Relaxed structures from a DFT study of these cases:
- the reaction [CH3O3S]* + MoO2Cl2 → Cl* + [CH3O3S]MoO2Cl at a full inhibitor layer of methanesulfonic acid (bound by MeSO3H + OH* → CH3SO3* + H2O; 3.4 per nm²), less one molecule per cell, on amorphous SiO2 with 4.1 OH per nm²
- MoO2Cl2 adsorbed on a full inhibitor layer of methanesulfonic acid (bound by MeSO3H + OH* → CH3SO3* + H2O; 3.4 per nm²) on amorphous SiO2 with 4.1 OH per nm²
- the reaction O-H* + MoO2Cl2 → O-MoO2Cl* + HCl at a full inhibitor layer of methanesulfonic acid (bound by MeSO3H + OH* → CH3SO3* + H2O; 3.4 per nm²), less one molecule per cell, on amorphous SiO2 with 4.1 OH per nm²
- MoO2Cl2 adsorbed on a full inhibitor layer of methanesulfonic acid (bound by MeSO3H + OH* → CH3SO3* + H2O; 3.4 per nm²), less one molecule per cell, on amorphous SiO2 with 4.1 OH per nm²
- the reaction O-H* + MoO2Cl2 → O-MoO2Cl* + HCl at a full inhibitor layer of methanesulfonic acid (bound by MeSO3H + OH* → CH3SO3* + H2O; 3.4 per nm²) on amorphous SiO2 with 4.1 OH per nm²
- the reaction [CH3O3S]* + MoO2Cl2 → Cl* + [CH3O3S]MoO2Cl at a full inhibitor layer of methanesulfonic acid (bound by MeSO3H + OH* → CH3SO3* + H2O; 3.4 per nm²) on amorphous SiO2 with 4.1 OH per nm²

They can include metastable forms and reference structures, such as a clean host or a free molecule. Learned potentials proposed many of the starting structures, and made any amorphous part.

A slab (C5H22O70S5Si29), relaxed in r2SCAN+rVV10 with the first 34 atoms held:
131
Lattice="12.0481 0 0 -0.1842 12.0409 0 0 0 27.5" pbc="T T F"
H 6.495 8.504 6
H 1.397 2.37 6.221
H 5.891 4.253 6.189
H 11.44 11.547 6.235
O 0.269 11.591 6.618
O 0.771 2.226 6.933
O 8.161 3.645 7.092
H 10.633 4.226 7.212
Si 6.606 3.958 7.436
Si 6.571 8.685 7.449
Si 0.771 0.764 7.654
O 7.192 10.182 7.743
H 2.94 4.14 7.884
Si 9.444 3.98 8.027
O 5.941 2.668 8.148
O 7.549 7.546 8.092
O 5.076 8.57 8.086
O 2.237 0.405 8.21
O 6.488 5.182 8.481
O 9.145 0.083 8.704
O 11.695 0.874 8.784
O 9.067 5.368 8.81
O 3.884 10.753 8.875
O 9.703 2.679 8.951
Si 7.654 6.183 8.968
Si 7.948 10.878 9
Si 3.326 0.06 9.347
Si 10.2 1.178 9.301
Si 4.285 9.267 9.312
O 8.806 9.659 9.647
O 2.968 8.441 9.835
O 6.863 11.426 10.101
O 5.329 9.28 10.562
O 2.308 11.819 10.685
Si 3.011 4.299 9.327
O 3.062 5.895 9.437
O 4.478 1.155 9.659
Si 5.356 2.513 9.659
O 4.365 3.729 9.994
O 1.784 3.633 10.156
O 7.333 6.439 10.527
Si 2.884 7.015 10.554
O 6.536 2.64 10.774
O 10.306 1.085 10.909
O 1.424 6.78 11.217
Si 9.195 9.471 11.217
O 11.712 3.244 11.549
O 10.677 10.012 11.483
O 4.148 7.028 11.578
Si 1.279 3.315 11.666
O 9.021 7.959 11.748
Si 7.103 11.479 11.708
O 9.026 3.162 11.806
Si 10.436 2.343 11.936
Si 4.98 8.396 11.926
Si 7.572 2.458 11.999
Si 7.677 7.072 11.967
Si 1.988 0.297 12.127
O 7.883 0.876 12.089
O 8.189 10.373 12.096
O 1.966 1.935 12.206
O 0.284 11.861 12.298
O 6.434 7.977 12.486
O 1.621 4.585 12.647
Si 1.132 6.139 12.671
O 5.864 11.251 12.732
Si 11.421 10.635 12.771
O 3.981 9.249 12.866
O 7.967 5.919 13.061
O 11.62 6.26 13.154
O 2.717 11.58 13.227
O 0.281 9.41 13.3
O 10.733 1.801 13.429
O 7.009 2.849 13.476
O 1.883 7.164 13.695
Si 3.323 10.26 13.947
O 10.355 11.241 13.869
Si 1.13 8.479 14.314
Si 5.855 11.351 14.36
Si 10.194 0.683 14.452
Si 8.486 5.644 14.559
O 9.091 4.149 14.685
Si 11.266 6.539 14.724
O 6.131 0.825 14.844
O 8.671 1.081 14.77
Si 7.297 1.934 14.792
O 2.28 9.442 14.893
O 7.091 10.422 14.934
O 4.488 10.756 14.937
O 9.693 6.666 14.956
O 5.493 7.491 15.125
O 4.994 5.084 15.348
O 0.002 7.841 15.306
O 1.109 0.057 15.415
O 11.936 5.2 15.427
H 9.623 3.962 15.482
O 7.291 5.883 15.652
S 5.746 6.228 15.758
O 10.905 0.817 15.939
H 1.292 2.972 15.971
H 11.061 10.069 16.097
O 7.187 2.809 16.18
O 8.147 8.735 16.307
S 7.588 10.045 16.393
S 0.174 0.14 16.502
H 2.18 4.372 16.657
C 1.36 3.671 16.803
O 10.768 3.728 16.926
S 11.921 4.597 16.885
H 5.426 9.302 16.895
O 8.422 11.117 16.857
C 11.494 10.573 16.958
H 0.33 10.043 17.311
C 6.111 10.014 17.349
H 5.693 11.018 17.39
C 5.656 6.436 17.5
O 0.52 0.861 17.684
O 6.096 1.173 17.685
H 8.923 1.171 17.669
S 6.9 2.356 17.687
H 1.456 3.125 17.737
H 4.646 6.783 17.717
H 10.753 10.673 17.745
H 6.397 7.181 17.78
O -0.024 5.642 17.851
H 5.854 5.478 17.972
H 9.128 2.872 18.209
C 8.512 1.979 18.268
H 6.417 9.698 18.346
O 6.419 3.522 18.356
H 8.385 1.66 19.302

A slab (C5Cl2H22MoO72S5Si29), relaxed in r2SCAN+rVV10 with the first 34 atoms held:
136
Lattice="12.0481 0 0 -0.1842 12.0409 0 0 0 27.5" pbc="T T F"
H 6.495 8.504 6
H 1.397 2.37 6.221
H 5.891 4.253 6.189
H 11.44 11.547 6.235
O 0.269 11.591 6.618
O 0.771 2.226 6.933
O 8.161 3.645 7.092
H 10.633 4.226 7.212
Si 6.606 3.958 7.436
Si 6.571 8.685 7.449
Si 0.771 0.764 7.654
O 7.192 10.182 7.743
H 2.94 4.14 7.884
Si 9.444 3.98 8.027
O 5.941 2.668 8.148
O 7.549 7.546 8.092
O 5.076 8.57 8.086
O 2.237 0.405 8.21
O 6.488 5.182 8.481
O 9.145 0.083 8.704
O 11.695 0.874 8.784
O 9.067 5.368 8.81
O 3.884 10.753 8.875
O 9.703 2.679 8.951
Si 7.654 6.183 8.968
Si 7.948 10.878 9
Si 3.326 0.06 9.347
Si 10.2 1.178 9.301
Si 4.285 9.267 9.312
O 8.806 9.659 9.647
O 2.968 8.441 9.835
O 6.863 11.426 10.101
O 5.329 9.28 10.562
O 2.308 11.819 10.685
Si 2.992 4.296 9.336
O 2.971 5.889 9.501
O 4.473 1.165 9.663
Si 5.353 2.524 9.659
O 4.369 3.751 9.985
O 1.787 3.567 10.143
O 7.304 6.457 10.513
Si 2.841 7.033 10.605
O 6.541 2.658 10.77
O 10.35 1.106 10.904
Si 9.212 9.47 11.215
O 1.417 6.801 11.362
O 10.705 9.974 11.494
O 11.758 3.278 11.613
O 4.135 7.05 11.598
Si 1.33 3.304 11.682
O 9.014 7.955 11.728
Si 7.13 11.494 11.705
O 9.062 3.177 11.775
Si 10.474 2.359 11.938
Si 7.653 7.095 11.945
Si 4.977 8.413 11.931
O 7.922 0.894 12.045
Si 7.608 2.475 11.969
Si 2.006 0.287 12.134
O 8.216 10.387 12.091
O 2.003 1.916 12.212
O 0.314 11.82 12.319
O 6.435 8.014 12.483
O 1.81 4.562 12.619
Si 1.266 6.084 12.823
Si 11.46 10.585 12.786
O 5.91 11.295 12.761
O 4.011 9.287 12.881
O 7.897 5.924 13.023
O 2.763 11.615 13.239
O 0.325 9.357 13.308
O 10.744 1.772 13.412
O 7.057 2.853 13.457
O 11.829 5.983 13.51
O 1.994 7.182 13.78
O 10.382 11.198 13.867
Si 3.362 10.295 13.966
Si 10.234 0.648 14.434
Si 1.206 8.487 14.362
Si 5.899 11.393 14.387
H 3.728 2.58 14.52
O 9.225 4.263 14.521
Si 8.554 5.739 14.472
O 8.705 1.056 14.735
O 9.698 6.872 14.72
Si 7.362 1.948 14.773
O 6.163 0.873 14.885
Si 11.264 6.593 14.912
O 2.329 9.487 14.916
O 0.933 2.896 14.984
O 7.131 10.474 14.98
O 4.524 10.81 14.954
H 9.848 4.079 15.232
O 5.689 7.54 15.181
O 0.073 7.885 15.373
O 0.905 11.888 15.43
C 3.442 2.406 15.558
H 3.198 1.356 15.721
O 2.342 4.798 15.704
O 5.153 5.184 15.672
O 7.475 5.907 15.685
O 10.937 0.781 15.923
S 1.979 3.323 15.853
S 5.961 6.338 15.914
O 7.331 2.899 16.11
H 4.213 2.758 16.241
H 10.916 10.007 16.16
O 8.233 8.881 16.423
S 0.16 0.028 16.513
Cl 11.38 5.31 16.526
S 7.624 10.172 16.46
H 5.449 9.426 16.945
O 8.416 11.284 16.896
C 11.384 10.507 17.004
O 1.692 3.281 17.321
O 2.406 6.951 17.277
H 0.196 9.938 17.358
C 6.135 10.138 17.398
H 5.725 11.147 17.428
H 9.218 1.345 17.554
C 6.069 6.715 17.625
O 0.552 0.751 17.674
S 7.192 2.54 17.663
Mo 2.342 5.324 17.734
H 6.882 7.429 17.734
O 6.4 1.355 17.791
H 10.663 10.668 17.8
H 9.458 3.099 17.9
H 5.109 7.148 17.906
C 8.863 2.211 18.105
H 6.252 5.795 18.17
O 6.772 3.742 18.303
O 3.849 4.966 18.363
H 6.428 9.83 18.402
H 8.853 2.007 19.176
Cl 0.963 5.299 19.541

A slab (C4ClH19O67S4Si29), relaxed in r2SCAN+rVV10 with the first 34 atoms held:
124
Lattice="12.0481 0 0 -0.1842 12.0409 0 0 0 27.5" pbc="T T F"
H 6.495 8.504 6
H 1.397 2.37 6.221
H 5.891 4.253 6.189
H 11.44 11.547 6.235
O 0.269 11.591 6.618
O 0.771 2.226 6.933
O 8.161 3.645 7.092
H 10.633 4.226 7.212
Si 6.606 3.958 7.436
Si 6.571 8.685 7.449
Si 0.771 0.764 7.654
O 7.192 10.182 7.743
H 2.94 4.14 7.884
Si 9.444 3.98 8.027
O 5.941 2.668 8.148
O 7.549 7.546 8.092
O 5.076 8.57 8.086
O 2.237 0.405 8.21
O 6.488 5.182 8.481
O 9.145 0.083 8.704
O 11.695 0.874 8.784
O 9.067 5.368 8.81
O 3.884 10.753 8.875
O 9.703 2.679 8.951
Si 7.654 6.183 8.968
Si 7.948 10.878 9
Si 3.326 0.06 9.347
Si 10.2 1.178 9.301
Si 4.285 9.267 9.312
O 8.806 9.659 9.647
O 2.968 8.441 9.835
O 6.863 11.426 10.101
O 5.329 9.28 10.562
O 2.308 11.819 10.685
Si 3.001 4.295 9.33
O 2.99 5.89 9.461
O 4.47 1.164 9.659
Si 5.351 2.521 9.657
O 4.372 3.749 9.984
O 1.795 3.587 10.155
O 7.324 6.447 10.52
Si 2.863 7.022 10.574
O 6.532 2.639 10.77
O 10.322 1.094 10.907
Si 9.204 9.482 11.217
O 1.423 6.799 11.298
O 10.681 10.02 11.515
O 11.727 3.267 11.557
O 4.154 7.025 11.561
Si 1.3 3.297 11.673
O 9.032 7.966 11.725
Si 7.106 11.484 11.709
O 9.027 3.173 11.784
Si 10.443 2.364 11.916
Si 4.992 8.382 11.922
Si 7.576 2.462 11.988
Si 7.693 7.078 11.95
Si 2.009 0.275 12.143
O 7.896 0.881 12.083
O 8.192 10.378 12.095
O 1.963 1.911 12.22
O 0.319 11.807 12.337
O 6.447 7.968 12.493
O 1.69 4.563 12.645
Si 1.185 6.107 12.745
O 5.875 11.262 12.744
Si 11.421 10.615 12.82
O 4.004 9.219 12.888
O 8.051 5.926 13.016
O 2.774 11.563 13.216
O 11.702 6.124 13.333
O 10.728 1.825 13.408
O 0.22 9.356 13.382
O 7.012 2.845 13.467
O 1.922 7.158 13.756
O 10.371 11.265 13.91
Si 3.358 10.247 13.96
O 5.273 5.54 14.051
Si 1.139 8.461 14.37
Si 5.887 11.346 14.376
Si 10.214 0.72 14.453
Si 8.502 5.655 14.53
O 9.058 4.138 14.687
O 8.694 1.12 14.792
Si 7.303 1.942 14.787
O 6.15 0.822 14.87
Si 11.304 6.474 14.882
O 2.281 9.463 14.901
O 7.161 10.458 14.916
O 9.714 6.638 14.986
O 4.529 10.729 14.955
O 1.169 0.258 15.247
H 9.887 4.031 15.171
S 5.675 6.227 15.238
O 5.495 7.647 15.326
O 0.062 7.789 15.407
O 7.216 5.907 15.529
O 10.973 0.973 15.901
O 7.135 2.861 16.144
Cl 11.887 4.885 16.052
O 8.378 8.784 16.155
S 7.785 10.069 16.324
H 11.327 10.317 16.345
S 0.343 0.462 16.402
H 5.077 4.405 16.592
C 4.93 5.479 16.639
H 3.873 5.731 16.57
O 8.623 11.156 16.751
H 5.696 9.243 16.962
C 11.797 10.94 17.104
O 0.747 1.364 17.429
C 6.385 9.972 17.382
H 0.687 10.502 17.443
H 9.198 1.362 17.471
H 5.375 5.884 17.544
H 5.946 10.964 17.477
S 7.132 2.452 17.689
H 9.382 3.137 17.738
O 6.455 1.201 17.84
H 11.112 11.099 17.932
C 8.846 2.232 18.019
H 6.771 9.64 18.346
O 6.659 3.605 18.384
H 8.923 2.066 19.092

A slab (C4Cl2H20MoO70S4Si29), relaxed in r2SCAN+rVV10 with the first 34 atoms held:
130
Lattice="12.0481 0 0 -0.1842 12.0409 0 0 0 27.5" pbc="T T F"
H 6.495 8.504 6
H 1.397 2.37 6.221
H 5.891 4.253 6.189
H 11.44 11.547 6.235
O 0.269 11.591 6.618
O 0.771 2.226 6.933
O 8.161 3.645 7.092
H 10.633 4.226 7.212
Si 6.606 3.958 7.436
Si 6.571 8.685 7.449
Si 0.771 0.764 7.654
O 7.192 10.182 7.743
H 2.94 4.14 7.884
Si 9.444 3.98 8.027
O 5.941 2.668 8.148
O 7.549 7.546 8.092
O 5.076 8.57 8.086
O 2.237 0.405 8.21
O 6.488 5.182 8.481
O 9.145 0.083 8.704
O 11.695 0.874 8.784
O 9.067 5.368 8.81
O 3.884 10.753 8.875
O 9.703 2.679 8.951
Si 7.654 6.183 8.968
Si 7.948 10.878 9
Si 3.326 0.06 9.347
Si 10.2 1.178 9.301
Si 4.285 9.267 9.312
O 8.806 9.659 9.647
O 2.968 8.441 9.835
O 6.863 11.426 10.101
O 5.329 9.28 10.562
O 2.308 11.819 10.685
Si 3.01 4.297 9.329
O 3.036 5.894 9.453
O 4.472 1.161 9.657
Si 5.356 2.514 9.655
O 4.372 3.738 9.993
O 1.792 3.617 10.157
O 7.341 6.426 10.534
Si 2.858 7.02 10.564
O 6.545 2.639 10.755
O 10.326 1.093 10.906
O 1.4 6.787 11.24
Si 9.194 9.483 11.221
O 10.675 10.016 11.501
O 11.725 3.261 11.558
O 4.129 7.03 11.586
Si 1.292 3.312 11.671
O 9.02 7.964 11.748
Si 7.088 11.483 11.717
O 9.039 3.173 11.779
Si 10.447 2.354 11.929
Si 4.972 8.402 11.917
Si 7.591 2.454 11.971
Si 7.684 7.076 11.966
Si 1.997 0.29 12.135
O 7.91 0.877 12.069
O 8.167 10.361 12.092
O 1.972 1.931 12.213
O 0.293 11.854 12.318
O 6.413 7.944 12.485
O 1.657 4.588 12.645
Si 1.132 6.134 12.698
O 5.848 11.291 12.734
Si 11.421 10.634 12.796
O 3.993 9.244 12.876
O 7.969 5.947 13.094
O 11.641 6.197 13.249
O 2.729 11.586 13.238
O 0.276 9.4 13.32
O 10.731 1.814 13.422
O 7.02 2.87 13.435
O 1.887 7.171 13.702
H 5.365 5.621 13.774
O 10.329 11.256 13.857
Si 3.359 10.277 13.962
Si 1.146 8.494 14.344
Si 10.178 0.699 14.441
Si 5.914 11.347 14.396
Si 8.542 5.655 14.567
O 9.163 4.175 14.669
H 3.977 6.245 14.722
O 6.115 0.858 14.82
O 8.667 1.12 14.778
Si 7.281 1.951 14.763
C 4.916 5.694 14.763
Si 11.286 6.547 14.808
O 2.32 9.438 14.889
O 4.528 10.747 14.943
O 9.697 6.728 14.981
O 7.182 10.555 14.989
H 4.774 4.715 15.219
H 7.032 9.612 15.158
O 0.018 7.864 15.342
O 6.205 7.923 15.283
H 9.595 3.957 15.521
O 0.741 11.666 15.476
O 11.871 5.226 15.614
O 7.339 5.796 15.7
S 5.99 6.606 15.812
O 10.908 0.842 15.919
O 7.148 2.91 16.088
H 10.573 10.1 16.273
H 1.086 3.017 16.513
S -0.147 12.02 16.546
O 2.69 7.02 16.581
O 4.948 3.199 17.116
O 10.487 3.895 17.084
S 11.662 4.736 17.109
C 11.047 10.593 17.119
H 1.921 4.435 17.243
O 5.567 6.475 17.175
C 1.061 3.769 17.296
S 6.251 2.675 17.399
H 11.792 9.938 17.572
O 0.529 0.723 17.658
O 6.403 1.321 17.826
Cl 4.496 9.416 17.942
H 10.312 10.91 17.856
O 11.679 5.861 17.988
H 7.01 4.769 18.135
Mo 2.981 7.772 18.064
H 0.997 3.28 18.266
H 8.148 3.433 18.545
C 7.108 3.748 18.496
O 1.545 8.536 18.469
H 6.62 3.637 19.463
Cl 3.368 6.225 19.653

A slab (C4Cl2H20MoO70S4Si29), relaxed in r2SCAN+rVV10 with the first 34 atoms held:
130
Lattice="12.0481 0 0 -0.1842 12.0409 0 0 0 27.5" pbc="T T F"
H 6.495 8.504 6
H 1.397 2.37 6.221
H 5.891 4.253 6.189
H 11.44 11.547 6.235
O 0.269 11.591 6.618
O 0.771 2.226 6.933
O 8.161 3.645 7.092
H 10.633 4.226 7.212
Si 6.606 3.958 7.436
Si 6.571 8.685 7.449
Si 0.771 0.764 7.654
O 7.192 10.182 7.743
H 2.94 4.14 7.884
Si 9.444 3.98 8.027
O 5.941 2.668 8.148
O 7.549 7.546 8.092
O 5.076 8.57 8.086
O 2.237 0.405 8.21
O 6.488 5.182 8.481
O 9.145 0.083 8.704
O 11.695 0.874 8.784
O 9.067 5.368 8.81
O 3.884 10.753 8.875
O 9.703 2.679 8.951
Si 7.654 6.183 8.968
Si 7.948 10.878 9
Si 3.326 0.06 9.347
Si 10.2 1.178 9.301
Si 4.285 9.267 9.312
O 8.806 9.659 9.647
O 2.968 8.441 9.835
O 6.863 11.426 10.101
O 5.329 9.28 10.562
O 2.308 11.819 10.685
Si 3.015 4.301 9.329
O 3.032 5.896 9.46
O 4.469 1.163 9.657
Si 5.356 2.513 9.656
O 4.379 3.744 9.991
O 1.801 3.614 10.155
O 7.329 6.434 10.53
Si 2.857 7.023 10.571
O 6.536 2.625 10.768
O 10.335 1.104 10.904
Si 9.196 9.475 11.218
O 1.404 6.793 11.257
O 11.721 3.293 11.532
O 10.681 10.005 11.488
O 4.13 7.034 11.592
Si 1.289 3.322 11.667
O 9.018 7.958 11.743
Si 7.096 11.478 11.717
O 9.027 3.181 11.762
Si 10.447 2.381 11.906
Si 4.97 8.407 11.92
Si 7.592 2.442 11.976
Si 7.677 7.077 11.964
Si 1.993 0.29 12.134
O 7.929 0.867 12.069
O 8.17 10.353 12.089
O 1.951 1.93 12.211
O 0.298 11.837 12.335
O 6.411 7.951 12.493
O 1.668 4.59 12.646
Si 1.141 6.139 12.718
O 5.86 11.291 12.74
Si 11.413 10.616 12.794
O 3.986 9.257 12.868
O 7.962 5.94 13.079
O 11.65 6.172 13.268
O 0.254 9.383 13.333
O 2.717 11.601 13.259
O 10.745 1.85 13.395
O 7.033 2.832 13.451
O 1.883 7.181 13.727
H 5.278 5.627 13.785
O 10.318 11.269 13.825
Si 3.354 10.278 13.965
Si 10.234 0.721 14.412
Si 1.124 8.498 14.377
Si 5.931 11.311 14.403
Si 8.542 5.632 14.546
O 9.169 4.153 14.614
O 8.726 1.109 14.809
Si 7.327 1.924 14.78
C 4.897 5.61 14.805
Si 11.285 6.518 14.826
O 6.182 0.809 14.863
H 3.926 6.102 14.864
O 2.303 9.458 14.892
O 4.529 10.743 14.942
O 9.694 6.698 14.982
O 7.174 10.466 14.978
H 6.988 9.528 15.147
H 4.842 4.594 15.195
O 6.137 7.856 15.336
O 0.01 7.832 15.364
H 9.594 3.923 15.468
O 11.861 5.19 15.636
O 7.345 5.756 15.678
O 11.126 0.896 15.789
S 5.978 6.522 15.847
O 7.158 2.906 16.086
O 0.141 10.857 16.102
H 0.969 2.883 16.467
H 9.408 10.639 16.455
O 2.522 6.951 16.708
S 11.414 11.819 16.826
O 10.41 3.831 17.018
S 11.609 4.638 17.099
O 5.592 6.342 17.211
C 0.964 3.606 17.278
H 1.851 4.237 17.274
C 9.88 11.106 17.32
S 6.64 2.431 17.535
O 5.216 2.53 17.535
H 9.242 11.885 17.735
O 7.276 1.181 17.833
O 0.138 0.49 17.913
O 11.637 5.717 18.033
Cl 4.356 9.315 18.03
H 10.119 10.354 18.07
H 0.852 3.086 18.228
H 6.875 4.655 18.228
Mo 2.746 7.767 18.173
H 8.412 3.72 18.366
C 7.335 3.711 18.514
Cl 0.842 8.781 18.775
O 3.124 6.613 19.325
H 7.083 3.462 19.544

A slab (C4Cl2H20MoO70S4Si29), relaxed in r2SCAN+rVV10 with the first 34 atoms held:
130
Lattice="12.0481 0 0 -0.1842 12.0409 0 0 0 27.5" pbc="T T F"
H 6.495 8.504 6
H 1.397 2.37 6.221
H 5.891 4.253 6.189
H 11.44 11.547 6.235
O 0.269 11.591 6.618
O 0.771 2.226 6.933
O 8.161 3.645 7.092
H 10.633 4.226 7.212
Si 6.606 3.958 7.436
Si 6.571 8.685 7.449
Si 0.771 0.764 7.654
O 7.192 10.182 7.743
H 2.94 4.14 7.884
Si 9.444 3.98 8.027
O 5.941 2.668 8.148
O 7.549 7.546 8.092
O 5.076 8.57 8.086
O 2.237 0.405 8.21
O 6.488 5.182 8.481
O 9.145 0.083 8.704
O 11.695 0.874 8.784
O 9.067 5.368 8.81
O 3.884 10.753 8.875
O 9.703 2.679 8.951
Si 7.654 6.183 8.968
Si 7.948 10.878 9
Si 3.326 0.06 9.347
Si 10.2 1.178 9.301
Si 4.285 9.267 9.312
O 8.806 9.659 9.647
O 2.968 8.441 9.835
O 6.863 11.426 10.101
O 5.329 9.28 10.562
O 2.308 11.819 10.685
Si 3.005 4.296 9.332
O 3.009 5.893 9.465
O 4.472 1.164 9.657
Si 5.356 2.516 9.657
O 4.372 3.744 9.991
O 1.792 3.606 10.16
O 7.336 6.427 10.532
Si 2.852 7.024 10.575
O 6.545 2.642 10.761
O 10.334 1.095 10.906
Si 9.198 9.482 11.22
O 1.407 6.799 11.284
O 10.68 10.011 11.502
O 11.732 3.267 11.576
O 4.135 7.029 11.583
Si 1.302 3.309 11.68
O 9.024 7.961 11.742
Si 7.09 11.481 11.718
O 9.046 3.17 11.782
Si 10.455 2.351 11.934
Si 4.974 8.403 11.919
Si 7.596 2.453 11.973
Si 7.685 7.078 11.96
Si 2.005 0.288 12.138
O 7.912 0.875 12.066
O 8.171 10.361 12.092
O 1.977 1.926 12.218
O 0.307 11.833 12.312
O 6.418 7.948 12.48
O 1.689 4.583 12.651
Si 1.163 6.125 12.74
O 5.853 11.289 12.739
Si 11.431 10.622 12.798
O 3.996 9.231 12.891
O 7.965 5.943 13.084
O 2.767 11.589 13.218
O 11.684 6.152 13.326
O 0.275 9.377 13.322
O 10.739 1.797 13.421
O 7.034 2.864 13.442
O 1.916 7.17 13.744
H 5.334 5.631 13.799
O 10.354 11.241 13.875
Si 3.369 10.284 13.964
Si 10.195 0.686 14.448
Si 1.158 8.497 14.358
Si 5.924 11.347 14.402
Si 8.557 5.667 14.551
O 9.187 4.193 14.658
O 6.124 0.858 14.828
O 8.682 1.107 14.783
Si 7.298 1.942 14.768
C 4.912 5.728 14.798
H 3.983 6.297 14.774
Si 11.286 6.556 14.86
O 2.302 9.481 14.895
O 9.691 6.765 14.952
O 7.202 10.57 14.989
O 4.54 10.74 14.95
O 6.266 7.937 15.24
H 7.072 9.624 15.155
H 4.768 4.759 15.278
O 0.863 12.022 15.253
O 0.037 7.873 15.37
H 9.561 3.951 15.53
O 7.351 5.791 15.692
O 11.79 5.263 15.77
S 6.033 6.637 15.794
O 10.912 0.836 15.934
O 7.192 2.902 16.095
S 0.264 0.274 16.42
H 11.183 10.16 16.491
O 2.907 7.174 16.741
O 4.989 3.289 17.084
O 10.35 3.897 17.159
O 5.636 6.553 17.177
C 11.658 10.817 17.217
S 11.344 4.94 17.263
O 0.76 1.193 17.392
S 6.265 2.717 17.395
H 1.058 3.397 17.353
H 0.522 10.363 17.604
O 6.356 1.363 17.84
H 1.548 5.073 17.821
C 0.791 4.295 17.904
O 10.984 6.161 17.913
Cl 4.967 9.451 18.011
H 10.978 11.061 18.03
H 7.102 4.787 18.124
Mo 3.529 7.729 18.211
C 7.143 3.767 18.498
H 8.167 3.408 18.575
H 0.599 4.049 18.947
O 2.217 8.469 18.946
H 6.626 3.691 19.453
Cl 3.965 6.028 19.645

A slab (C4H20O68S4Si29), relaxed in r2SCAN+rVV10 with the first 34 atoms held:
125
Lattice="12.0481 0 0 -0.1842 12.0409 0 0 0 27.5" pbc="T T F"
H 6.495 8.504 6
H 1.397 2.37 6.221
H 5.891 4.253 6.189
H 11.44 11.547 6.235
O 0.269 11.591 6.618
O 0.771 2.226 6.933
O 8.161 3.645 7.092
H 10.633 4.226 7.212
Si 6.606 3.958 7.436
Si 6.571 8.685 7.449
Si 0.771 0.764 7.654
O 7.192 10.182 7.743
H 2.94 4.14 7.884
Si 9.444 3.98 8.027
O 5.941 2.668 8.148
O 7.549 7.546 8.092
O 5.076 8.57 8.086
O 2.237 0.405 8.21
O 6.488 5.182 8.481
O 9.145 0.083 8.704
O 11.695 0.874 8.784
O 9.067 5.368 8.81
O 3.884 10.753 8.875
O 9.703 2.679 8.951
Si 7.654 6.183 8.968
Si 7.948 10.878 9
Si 3.326 0.06 9.347
Si 10.2 1.178 9.301
Si 4.285 9.267 9.312
O 8.806 9.659 9.647
O 2.968 8.441 9.835
O 6.863 11.426 10.101
O 5.329 9.28 10.562
O 2.308 11.819 10.685
Si 3.007 4.295 9.33
O 3.006 5.891 9.461
O 4.467 1.165 9.658
Si 5.354 2.516 9.654
O 4.376 3.747 9.988
O 1.801 3.595 10.157
O 7.333 6.441 10.529
Si 2.852 7.022 10.571
O 6.545 2.635 10.751
O 10.34 1.1 10.905
Si 9.191 9.484 11.22
O 1.407 6.799 11.278
O 10.676 10.013 11.495
O 11.732 3.279 11.558
O 4.133 7.026 11.58
Si 1.3 3.309 11.674
O 9.017 7.968 11.745
Si 7.09 11.491 11.716
O 9.04 3.18 11.758
Si 10.451 2.37 11.917
Si 4.979 8.393 11.911
Si 7.594 2.459 11.964
Si 7.687 7.072 11.968
Si 2.002 0.279 12.141
O 7.923 0.882 12.064
O 8.159 10.359 12.09
O 1.959 1.918 12.221
O 0.312 11.819 12.364
O 6.408 7.926 12.505
O 1.691 4.58 12.644
Si 1.164 6.125 12.734
O 5.845 11.315 12.731
Si 11.404 10.611 12.809
O 4.005 9.239 12.873
O 8.015 5.932 13.061
O 11.68 6.143 13.305
O 2.741 11.59 13.257
O 10.737 1.825 13.407
O 7.023 2.877 13.425
O 0.227 9.363 13.357
O 1.903 7.17 13.745
O 10.294 11.26 13.829
Si 3.377 10.268 13.962
H 4.99 6.428 14.336
Si 10.175 0.708 14.413
Si 1.131 8.491 14.378
Si 5.923 11.387 14.393
Si 8.576 5.604 14.529
O 9.193 4.122 14.585
O 6.092 0.899 14.816
O 8.672 1.14 14.776
Si 7.283 1.971 14.759
Si 11.316 6.487 14.862
O 2.327 9.437 14.879
O 4.563 10.719 14.94
O 9.726 6.658 15.009
O 7.235 10.683 14.983
H 7.198 9.721 15.127
O 7.058 8.06 15.346
H 9.595 3.888 15.45
C 4.911 6.554 15.414
O 0.056 7.801 15.397
O 7.333 5.677 15.629
O 11.885 5.166 15.691
H 4.259 7.393 15.658
O 10.999 0.847 15.84
H 4.578 5.637 15.898
O 0.276 10.966 15.961
O 7.212 2.906 16.102
S 6.496 6.943 16.062
H 9.604 10.351 16.291
H 0.867 2.798 16.446
S 11.437 11.753 16.766
O 5.055 3.623 17.006
O 10.339 3.827 17.007
S 11.567 4.58 17.131
C 10.025 10.79 17.195
C 0.868 3.475 17.297
S 6.226 2.875 17.361
H 1.788 4.051 17.354
O 6.451 6.974 17.485
H 9.3 11.429 17.693
O 6.097 1.528 17.817
O 0.073 0.388 17.918
H 10.378 10.009 17.865
H 7.34 4.805 18.113
O 11.625 5.626 18.098
H 0.7 2.908 18.21
C 7.208 3.795 18.491
H 8.16 3.286 18.613
H 6.651 3.81 19.425
